Relaxed surfaces of KAl3O5 (P212121)

Miller indices refer to the conventional cell with roughly a = 8.0 Å, b = 11.8 Å, c = 5.0 Å. A slab's termination, or an adsorbate's site, needn't be the most stable one. Unless it was free, the lattice is the bulk crystal's, which may come from another functional.

A (120) slab (36 Al, 12 K and 60 O atoms), relaxed in r2SCAN:
108
Lattice="4.9776 0 0 0 19.9469 0 0 0 30.3453" pbc="T T F"
K 2.723 18.115 7.517
O 4.315 0.295 7.764
K 2.276 1.877 7.797
O 3.863 15.257 8.326
O 1.773 4.6 8.683
O 2.57 7.647 9.124
Al 0.005 19.549 9.146
O 4.828 17.81 9.238
O 1.652 0.02 9.533
Al 2.592 5.943 9.474
Al 2.864 14.53 9.521
Al 4.821 16.139 9.488
O 2.851 12.863 9.862
Al 0.631 4.368 9.976
O 4.222 5.549 10.049
Al 1.965 8.977 9.985
O 1.414 15.489 10.043
O 0.99 10.586 10.204
O 4.202 0.135 10.809
O 0.372 2.904 10.815
O 3.237 9.948 10.822
Al 2.346 11.573 10.841
O 0.622 8.253 10.932
O 3.794 15.521 10.881
Al 2.504 19.55 10.941
O 1.553 5.649 10.974
Al 0.105 6.609 11.249
Al 4.875 9.803 11.375
Al 2.295 16.246 11.473
Al 0.176 1.391 11.604
O 2.36 17.951 11.581
K 4.874 13.578 12.138
O 1.732 0.679 12.221
O 2.271 12.157 12.466
K 2.661 4.189 12.707
O 4.32 6.659 12.772
K 4.891 18.07 12.9
O 0.114 10.096 13.031
O 1.75 15.544 12.974
O 4.24 1.595 13.177
K 2.461 8.606 13.481
Al 2.679 0.844 13.729
O 4.948 4.234 14.008
Al 0.077 5.941 14.165
Al 2.304 12.151 14.179
Al 0.058 2.598 14.458
O 1.706 6.418 14.45
O 1.758 2.077 14.646
Al 2.142 15.208 14.603
O 2.92 19.319 14.575
Al 4.829 10.481 14.696
O 3.113 13.686 14.776
O 0.649 12.143 14.897
O 3.165 10.887 14.956
O 3.138 16.43 15.449
O 0.677 17.686 15.39
O 0.624 14.887 15.569
Al 2.34 18.092 15.649
O 4.246 6.549 15.699
Al 4.631 13.365 15.742
O 0.431 9.254 15.771
O 4.195 2.208 15.895
Al 2.546 6.028 15.887
Al 2.565 2.685 16.18
Al 4.793 16.422 16.166
O 2.459 4.393 16.338
Al 0.19 7.782 16.616
K 4.95 0.021 16.864
O 1.751 7.031 17.168
O 2.603 18.477 17.315
K 2.402 10.503 17.445
O 4.238 13.029 17.371
O 1.831 1.967 17.573
K 0.172 4.437 17.638
O 4.76 16.416 17.879
O 4.22 7.948 18.125
K 2.385 14.995 18.208
Al 2.665 7.235 18.742
O 4.848 10.623 18.765
Al 4.784 12.327 18.872
Al 2.386 18.771 18.97
Al 2.593 2.017 19.096
O 3.111 0.374 19.414
O 4.042 2.977 19.371
Al 0.015 9.023 19.404
O 2.86 5.722 19.53
O 1.713 8.491 19.537
O 1.305 13.052 19.464
Al 4.835 17 19.504
O 0.748 18.625 19.523
O 3.479 17.987 20.141
O 1.734 3.078 20.296
O 3.903 13.084 20.303
Al 3.12 4.258 20.37
Al 4.454 19.596 20.36
O 0.362 15.71 20.483
O 4.141 8.606 20.813
Al 0.375 14.043 20.825
Al 0.103 2.684 20.871
Al 2.332 12.434 20.858
O 2.339 10.763 21.107
O 0.081 0.979 21.221
Al 2.493 9.024 21.199
O 4.261 4.026 21.662
O 1.374 13.316 22.02
K 4.765 6.749 22.548
O 1.826 8.331 22.582
K 0.234 10.458 22.828

A (011) slab (36 Al, 12 K and 60 O atoms), relaxed in r2SCAN:
108
Lattice="7.9578 0 0 0 13.0133 0 0 0 28.7969" pbc="T T F"
O 0.1 0.027 7.889
K 0.081 2.821 7.992
K 7.504 8.752 7.952
O 5.406 4.629 8.058
O 2.45 5.231 8.527
O 7.763 6.208 8.535
O 4.717 9.17 8.604
Al 3.878 4.41 8.712
Al 4.205 10.771 8.69
O 5.313 12.005 8.753
Al 1.364 12.402 8.96
Al 6.761 12.894 9.081
O 2.502 0.626 9.22
Al 6.338 5.559 9.214
O 2.506 10.857 9.198
Al 1.342 6.323 9.347
O 1.723 8.032 9.477
O 4.002 3.122 9.931
O 6.342 1.305 10.012
O 0.016 11.834 10.02
O 5.32 6.7 10.059
Al 5.178 8.423 10.127
Al 2.635 1.932 10.32
O 6.682 4.183 10.428
Al 2.284 9.363 10.355
O 1.166 2.815 10.485
Al 5.639 2.735 10.643
O 6.615 9.247 10.671
O 1.123 5.675 10.98
Al 0.364 4.15 11.194
O 3.841 9.09 11.246
Al 7.548 10.597 11.188
O 1.204 9.912 11.683
K 4.356 12.103 11.772
O 3.11 1.289 11.851
K 3.643 5.525 11.874
K 0.339 0.791 12.345
K 7.659 7.31 12.43
O 5.404 2.782 12.464
O 6.961 11.579 12.468
O 0.036 3.939 12.974
Al 4.229 8.84 13.026
Al 3.771 2.239 13.097
O 4.891 7.271 13.191
Al 1.561 10.187 13.436
O 2.879 3.613 13.56
O 2.317 11.706 13.613
Al 6.424 3.545 13.756
O 5.117 10.044 13.842
O 2.617 8.794 13.875
Al 6.543 10.989 14.029
Al 1.434 4.38 14.107
O 1.698 6.09 14.258
O 4.042 1.047 14.423
O 0.063 9.905 14.374
O 5.677 4.863 14.539
Al 5.412 6.572 14.69
Al 2.564 12.977 14.768
O 6.596 2.158 14.922
O 1.138 0.908 14.955
Al 2.445 7.407 15.041
O 6.858 7.339 15.237
O 6.296 12.26 15.184
Al 5.539 0.765 15.361
O 0.912 3.681 15.606
Al 7.75 8.713 15.7
Al 0.25 2.112 15.771
O 4.015 7.013 15.823
O 1.425 8.17 16.333
O 2.982 12.387 16.329
K 3.68 3.642 16.367
K 4.318 10.161 16.452
K 7.622 5.427 16.923
O 7.089 9.663 16.946
K 0.377 11.863 17.025
O 5.183 1.04 17.114
Al 3.569 0.355 17.609
O 7.82 1.862 17.551
Al 4.343 6.802 17.603
O 5.101 5.277 17.817
O 2.636 1.705 18.126
Al 1.66 8.217 18.154
O 5.145 8.137 18.312
Al 6.263 1.589 18.442
O 2.703 6.77 18.369
Al 6.614 9.02 18.476
Al 1.199 2.53 18.67
O 1.341 4.252 18.738
O 2.363 9.648 18.785
O 3.994 12.132 18.777
O 0.023 7.83 18.866
O 5.702 2.92 19.32
Al 5.32 4.629 19.45
O 6.485 0.095 19.598
Al 2.359 5.393 19.583
O 6.481 10.326 19.577
Al 2.783 11.071 19.716
Al 5.342 11.564 19.837
O 1.334 11.96 20.044
Al 0.226 0.181 20.107
Al 7.857 6.542 20.085
O 0.738 1.782 20.192
O 3.784 4.744 20.262
O 6.429 5.721 20.27
O 1.427 6.323 20.739
K 3.525 2.2 20.845
K 4.06 8.131 20.805
O 4.079 10.925 20.908

A (101) slab (36 Al, 12 K and 60 O atoms), relaxed in r2SCAN:
108
Lattice="9.3864 0 0 0 12.0237 0 0 0 29.1207" pbc="T T F"
K 8.536 9.573 7.51
O 1.346 10.947 7.838
O 5.512 6.962 8.503
O 2.713 8.277 8.475
Al 2.415 9.932 8.754
Al 3.92 7.29 9.13
O 3.936 10.737 9.1
Al 0.749 11.737 9.281
O 8.409 11.813 9.321
O 4.264 1.748 9.379
K 5.476 4.171 9.354
Al 4.716 0.123 9.49
Al 6.398 7.719 9.845
O 6.991 9.354 9.753
O 0.046 4.52 10.009
O 1.54 1.029 10.054
O 3.125 5.95 10.086
O 1.29 10.217 10.273
Al 7.437 10.886 10.386
Al 2.917 1.934 10.514
Al 1.697 4.897 10.514
O 7.544 6.742 10.681
O 5.978 11.934 10.703
O 4.804 7.772 10.768
O 2.554 3.513 11.052
Al 8.681 5.588 11.176
K 8.961 2.149 11.299
Al 4.115 6.371 11.577
K 3.834 9.93 11.648
O 0.957 5.992 11.758
O 3.752 0.98 11.938
Al 0.655 10.132 11.928
O 5.177 5.111 11.962
O 8.314 10.816 11.973
Al 5.538 0.975 12.115
O 6.315 2.497 12.085
O 7.983 4.879 12.75
Al 6.302 4.098 12.784
O 0.614 8.609 12.752
O 3.182 7.056 12.945
O 1.675 11.138 12.893
Al 1.374 7.11 13.02
Al 2.581 0.511 13.218
K 7.182 8.001 13.207
O 5.956 11.875 13.46
Al 7.73 11.429 13.571
O 1.712 1.905 13.693
K 3.138 4.015 13.791
O 8.439 0.855 14.109
O 4.532 9.46 14.078
Al 8.703 4.988 14.414
O 0.685 6.169 14.414
Al 3.946 7.866 14.429
O 5.935 4.08 14.473
O 7.706 10.092 14.647
O 3.57 0.158 14.707
Al 0.309 1.855 14.692
Al 4.938 11 14.706
O 9.109 3.448 15.043
O 5.202 6.867 15.012
K 1.117 10.027 15.329
O 2.543 7.917 15.428
Al 5.911 5.417 15.55
O 7.685 5.863 15.661
K 6.46 1.989 15.914
Al 1.674 6.523 15.902
Al 2.881 1.099 16.101
O 1.073 1.044 16.175
O 2.58 5.126 16.228
Al 7.339 10.11 16.337
O 3.641 2.597 16.369
O 5.658 10.891 16.371
Al 8.103 6.987 17.006
O 7.326 8.509 17.036
O 5.327 4.804 17.148
Al 3.6 4.12 17.192
O 0.503 6.992 17.183
O 8.464 11.123 17.159
O 3.298 12.003 17.363
Al 0.139 0.359 17.544
K 0.421 3.918 17.472
K 4.68 8.161 17.821
Al 4.96 11.6 17.945
O 1.701 9.525 18.068
O 6.097 0.73 18.439
O 8.837 1.76 18.352
O 7.663 5.922 18.417
Al 1.338 7.946 18.606
Al 2.558 10.909 18.607
Al 6.204 4.874 18.735
O 2.965 4.206 18.848
O 1.13 11.962 19.035
O 2.714 7.04 19.066
O 4.208 10.532 19.112
Al 7.243 1.707 19.276
O 6.65 3.342 19.367
Al 8.926 6.135 19.631
O 9.377 7.76 19.742
Al 3.506 5.725 19.84
O 5.232 5.801 19.8
K 8.165 10.183 19.766
Al 0.335 1.278 19.99
O 0.319 4.725 20.021
Al 1.84 3.92 20.366
O 8.129 0.95 20.618
O 1.542 2.266 20.645
O 2.909 4.935 21.283
K 5.105 3.561 21.61

A (211) slab (48 Al, 16 K and 80 O atoms), relaxed in r2SCAN with the first 59 atoms held:
144
Lattice="12.745 0 0 3.8881 12.4189 0 0 0 28.3766" pbc="T T F"
O 8.112 9.939 11.952
Al 11.743 9.459 12.127
Al 14.968 9.999 12.066
O 1.684 0.779 12.157
Al 12.68 4.658 12.283
O 4.887 7.817 12.387
K 3.342 4.728 12.453
O 10.749 10.795 12.524
Al 10.076 3.129 12.593
O 13.315 6.246 12.554
O 10.792 1.605 12.847
Al 6.418 6.824 12.752
O 15.673 11.362 12.806
Al 6.851 3.572 12.908
O 11.07 4.49 12.894
O 6.146 5.123 12.921
O 13.707 3.464 12.978
K 9.698 6.656 12.964
K 5.732 10.789 13.025
O 14.906 8.561 13.149
Al 9.139 10.647 13.139
Al 4.405 1.397 13.302
Al 1.416 1.887 13.434
K 8.233 0.305 13.511
O 8.543 3.445 13.5
Al 13.526 7.51 13.677
O 12.138 8.658 13.716
O 8.505 12.167 13.671
Al 11.513 0.349 13.779
O 5.793 2.42 13.824
Al 3.77 8.002 13.798
O 7.14 7.471 14.175
O 3.026 2.061 14.273
O 3.502 6.414 14.378
O 9.388 9.397 14.496
O 13.045 1.041 14.578
O 4.224 9.161 14.962
Al 7.855 8.682 15.136
Al 11.08 9.221 15.075
O 10.541 0.001 15.166
Al 8.792 3.881 15.292
O 13.744 7.039 15.397
K 12.199 3.95 15.462
O 6.861 10.018 15.533
Al 6.188 2.352 15.602
O 9.427 5.468 15.563
Al 2.53 6.046 15.761
O 11.785 10.584 15.815
O 6.904 0.827 15.856
Al 2.963 2.794 15.917
O 7.182 3.713 15.903
O 2.258 4.345 15.93
O 9.819 2.686 15.987
K 5.81 5.878 15.973
K 14.589 10.012 16.034
Al 5.251 9.869 16.148
O 11.017 7.783 16.158
Al 0.517 0.62 16.311
Al 10.273 1.109 16.443
O 14.312 9.166 8.248
O 11.59 8.044 8.307
Al 12.615 9.385 8.307
O 4.347 10.57 8.405
Al 15.518 10.168 9.029
O 12.037 10.823 8.997
O 6.699 1.77 9.215
K 7.389 5.888 9.185
Al 5.745 10.731 9.312
Al 3.886 5.349 9.442
O 8.854 8.594 9.438
O 4.837 3.993 9.592
O 2.198 5.115 9.56
O 4.471 6.897 9.646
Al 10.4 7.785 9.575
O 14.733 11.574 9.622
O 10.093 6.002 9.699
O 6.719 12.04 9.737
O 1.741 2.211 9.775
Al 1.223 3.773 9.842
K 9.62 11.421 9.793
K 13.735 7.355 10.186
O 6.065 9.261 10.183
Al 13.112 11.496 10.195
Al 8.054 2.018 10.331
Al 5.518 2.55 10.254
Al 10.632 4.591 10.371
O 12.396 4.262 10.469
K 12.058 0.994 10.644
Al 2.652 1.041 10.733
O 9.601 3.243 10.745
Al 4.659 8.267 10.689
O 3.208 9.317 10.657
Al 7.762 8.746 10.78
O 8.734 0.577 10.86
O 11.197 8.21 11.08
O 6.902 2.926 11.328
O 7.382 7.151 11.349
O 4.259 1.73 11.363
O 13.285 10.175 11.49
O 4.657 2.702 16.429
K 8.232 12.039 16.47
O 4.546 11.371 16.617
Al 9.576 6.752 16.726
O 8.224 7.91 16.712
O 1.978 1.551 16.751
Al 12.594 7.176 16.843
Al 11.488 11.987 16.845
O 3.205 6.817 17.13
O 11.9 1.389 17.152
O 9.176 0.183 17.531
O 12.519 5.555 17.468
O 5.465 8.664 17.523
O 13.063 8.252 18.081
O 10.411 11.596 18.144
Al 3.928 7.941 18.235
Al 7.177 8.385 18.161
Al 4.885 3.017 18.291
O 9.957 6.163 18.304
Al 11.173 4.995 18.369
Al 2.262 1.56 18.623
O 5.619 4.553 18.611
O 2.916 9.298 18.628
O 3.228 2.973 18.71
O 5.895 1.792 18.831
Al 11.862 1.87 18.945
Al 14.005 9.357 18.933
O 7.85 9.748 18.946
O 6.821 12.403 18.918
K 8.188 3.162 18.99
O 11.115 3.46 19.011
K 2.128 5.178 19.098
O 7.105 6.946 19.095
Al 5.694 6.068 19.317
O 0.759 1.743 19.391
Al 13.288 12.352 19.393
Al 6.476 0.327 19.538
K 10.631 9.414 19.543
Al 7.996 11.34 19.515
O 4.293 6.965 19.637
K 4.244 11.409 19.643
O 10.952 0.611 19.662
O 13.239 10.616 19.693
O 8.057 0.7 20.113
O 9.244 11.819 20.537

A (111) slab (36 Al, 12 K and 60 O atoms), relaxed in r2SCAN with the first 41 atoms held:
108
Lattice="9.3864 0 0 2.6396 12.7427 0 0 0 27.3943" pbc="T T F"
O 2.431 0.659 11.53
O 3.369 3.429 11.568
K 11.748 11.775 11.65
O 6.399 10.698 11.762
Al 8.195 10.67 11.763
O 4.334 8.562 11.973
Al 6.548 5.108 12.161
O 7.84 3.99 12.38
O 7.103 6.734 12.374
O 8.985 12.05 12.376
Al 8.545 2.446 12.515
Al 10.375 8.744 12.722
O 8.603 9.165 12.666
O 0.931 2.739 12.822
Al 5.217 9.777 12.776
O 5.2 1.835 12.985
Al 4.317 3.285 13.118
O 5.239 4.724 13.224
O 10.44 7.101 13.198
Al 6.284 0.607 13.517
Al 7.557 7.936 13.492
O 4.295 10.967 13.592
O 11.081 9.866 13.792
O 7.928 1.408 13.862
K 3.788 6.717 13.932
O 6.165 8.92 14.075
K 3.106 0.221 14.285
Al 1.339 3.35 14.467
O 3.135 3.37 14.485
Al 2.986 10.602 14.662
Al 9.997 6.538 14.772
O 9.936 4.81 14.85
O 8.353 7.379 15.004
O 5.841 0.063 15.098
K 7.172 4.142 15.245
Al 8.723 0.899 15.391
O 11.818 12.004 15.512
O 0.729 2.031 15.55
K 9.108 10.377 15.632
O 3.759 9.3 15.744
Al 5.555 9.272 15.745
O 8.881 11.699 7.711
O 10.273 5.002 7.962
Al 9.229 6.309 8.201
Al 10.508 11.854 8.154
O 6.284 10.026 8.336
O 8.733 0.546 8.404
O 7.588 5.916 8.467
Al 1.92 3.902 8.693
O 11.178 10.379 8.675
Al 7.64 11.078 8.747
O 9.635 7.815 8.763
O 3.574 4.074 8.921
Al 4.661 9.945 8.93
O 7.636 3.065 8.997
Al 6.915 4.54 9.164
O 4.023 8.393 9.201
Al 8.833 1.889 9.46
Al 10.163 9.273 9.535
O 6.997 12.363 9.703
O 1.14 2.747 9.774
K 6.745 7.954 9.945
O 4.29 11.221 9.978
O 8.674 10.168 10.084
K 5.674 1.569 10.319
Al 3.964 4.769 10.475
O 5.797 4.854 10.479
Al 3.307 7.956 10.72
Al 5.64 12.02 10.687
O 3.139 6.208 10.879
O 11.032 8.752 11.032
O 8.512 1.482 11.107
Al 1.966 2.274 11.383
K 9.952 5.481 11.463
O 1.625 7.231 15.977
Al 3.855 3.665 16.195
O 4.452 5.285 16.348
Al 5.936 1.037 16.476
O 5.158 2.568 16.48
O 6.015 7.701 16.575
Al 7.754 7.297 16.71
O 6.191 10.53 16.724
O 7.653 1.396 16.754
Al 2.614 8.373 16.815
O 2.539 0.411 17.223
Al 1.556 1.846 17.24
O 2.544 3.285 17.278
O 8.051 5.673 17.257
Al 4.852 6.547 17.467
O 11.028 9.596 17.593
O 8.063 12.515 17.556
Al 6.357 11.99 17.697
K 1.353 5.446 17.894
O 8.44 8.384 17.868
O 3.57 7.556 17.998
K 2.96 11.739 18.307
Al 7.051 4.937 18.426
O 9.703 1.691 18.45
Al 7.971 1.794 18.541
Al 9.608 9.439 18.474
O 5.749 5.926 18.846
O 7.319 3.374 18.923
K 4.619 2.488 19.24
K 6.237 9.106 19.324
Al 8.469 12.121 19.271
O 6.694 11.811 19.447
O 6.952 0.706 19.484
O 9.224 10.586 19.62
